Relaxed crystal structures

Mg6B11N2 (R-3m), relaxed in r2SCAN:
{"group": "R-3m", "cell": {"a": 3.092, "c": 68.225}, "sites": [["Mg", "6c", 0, 0, 0.0258], ["Mg", "6c", 0, 0, 0.0777], ["Mg", "6c", 0, 0, 0.1335], ["B", "6c", 0, 0, 0.3333], ["B", "6c", 0, 0, 0.3848], ["B", "6c", 0, 0, 0.2819], ["B", "6c", 0, 0, 0.4364], ["B", "6c", 0, 0, 0.2302], ["B", "3b", 0, 0, 0.5], ["N", "6c", 0, 0, 0.4806]]}

Al3B19N16 (P-3m1), relaxed in r2SCAN:
{"group": "P-3m1", "cell": {"a": 5.006, "c": 35.398}, "sites": [["Al", "2c", 0, 0, 0.0486], ["Al", "2d", "1/3", "2/3", 0.0486], ["Al", "2d", "2/3", "1/3", 0.0487], ["B", "6g", 0.3333, 0, 0], ["B", "2d", "1/3", "2/3", 0.1595], ["B", "6i", 0.8334, 0.1666, 0.1595], ["N", "2d", "2/3", "1/3", 0.1595], ["N", "6i", 0.1667, 0.8333, 0.1595], ["N", "2d", "1/3", "2/3", 0.2568], ["N", "6i", 0.8333, 0.1667, 0.2568], ["B", "2d", "2/3", "1/3", 0.2568], ["B", "6i", 0.1667, 0.8333, 0.2568], ["B", "2d", "1/3", "2/3", 0.3541], ["B", "6i", 0.8333, 0.1667, 0.3541], ["N", "2d", "2/3", "1/3", 0.3541], ["N", "6i", 0.1667, 0.8333, 0.3541], ["N", "2d", "1/3", "2/3", 0.4514], ["N", "6i", 0.8333, 0.1667, 0.4514], ["B", "2d", "2/3", "1/3", 0.4514], ["B", "6i", 0.1667, 0.8333, 0.4514]]}

Ga3B19N16 (P-3m1), relaxed in r2SCAN:
{"group": "P-3m1", "cell": {"a": 5.015, "c": 35.444}, "sites": [["Ga", "2c", 0, 0, 0.0534], ["Ga", "2d", "1/3", "2/3", 0.0535], ["Ga", "2d", "2/3", "1/3", 0.0534], ["B", "6g", 0.3333, 0, 0], ["B", "2d", "1/3", "2/3", 0.1601], ["B", "6i", 0.8333, 0.1667, 0.1601], ["N", "2d", "2/3", "1/3", 0.1601], ["N", "6i", 0.1667, 0.8333, 0.1601], ["N", "2d", "1/3", "2/3", 0.2573], ["N", "6i", 0.8333, 0.1667, 0.2573], ["B", "2d", "2/3", "1/3", 0.2573], ["B", "6i", 0.1667, 0.8333, 0.2573], ["B", "2d", "1/3", "2/3", 0.3544], ["B", "6i", 0.8333, 0.1667, 0.3544], ["N", "2d", "2/3", "1/3", 0.3544], ["N", "6i", 0.1667, 0.8333, 0.3544], ["N", "2d", "1/3", "2/3", 0.4515], ["N", "6i", 0.8333, 0.1667, 0.4515], ["B", "2d", "2/3", "1/3", 0.4515], ["B", "6i", 0.1667, 0.8333, 0.4515]]}

Mg3B17N14 (P-6m2), relaxed in r2SCAN:
{"group": "P-6m2", "cell": {"a": 5.032, "c": 32.549}, "sites": [["Mg", "2g", 0, 0, 0.0543], ["Mg", "2h", "1/3", "2/3", 0.0543], ["Mg", "2i", "2/3", "1/3", 0.0543], ["B", "6l", 0.3333, 0, 0], ["B", "2h", "1/3", "2/3", 0.1828], ["B", "6n", 0.8333, 0.1667, 0.1827], ["N", "2i", "2/3", "1/3", 0.1827], ["N", "6n", 0.1667, 0.8333, 0.1828], ["N", "2h", "1/3", "2/3", 0.2886], ["N", "6n", 0.8333, 0.1667, 0.2886], ["B", "2i", "2/3", "1/3", 0.2886], ["B", "6n", 0.1667, 0.8333, 0.2886], ["B", "2h", "1/3", "2/3", 0.3943], ["B", "6n", 0.8333, 0.1667, 0.3943], ["N", "2i", "2/3", "1/3", 0.3943], ["N", "6n", 0.1667, 0.8333, 0.3943], ["N", "1d", "1/3", "2/3", 0.5], ["N", "3k", 0.8333, 0.1667, 0.5], ["B", "1f", "2/3", "1/3", 0.5], ["B", "3k", 0.1667, 0.8333, 0.5]]}

Ga4B39N32 (P-3m1), relaxed in r2SCAN:
{"group": "P-3m1", "cell": {"a": 5.009, "c": 35.547}, "sites": [["Ga", "2d", "1/3", "2/3", 0.0563], ["Ga", "2d", "2/3", "1/3", 0.0562], ["B", "1a", 0, 0, 0], ["B", "6g", 0.3354, 0, 0], ["B", "2d", "1/3", "2/3", 0.1609], ["B", "6i", 0.8333, 0.1667, 0.1609], ["N", "2d", "2/3", "1/3", 0.1611], ["N", "6i", 0.1667, 0.8333, 0.1609], ["N", "2d", "1/3", "2/3", 0.2579], ["N", "6i", 0.8333, 0.1667, 0.2579], ["B", "2d", "2/3", "1/3", 0.2579], ["B", "6i", 0.1667, 0.8333, 0.2579], ["B", "2d", "1/3", "2/3", 0.3547], ["B", "6i", 0.8333, 0.1667, 0.3547], ["N", "2d", "2/3", "1/3", 0.3547], ["N", "6i", 0.1667, 0.8333, 0.3547], ["N", "2d", "1/3", "2/3", 0.4516], ["N", "6i", 0.8333, 0.1667, 0.4516], ["B", "2d", "2/3", "1/3", 0.4516], ["B", "6i", 0.1667, 0.8333, 0.4516]]}
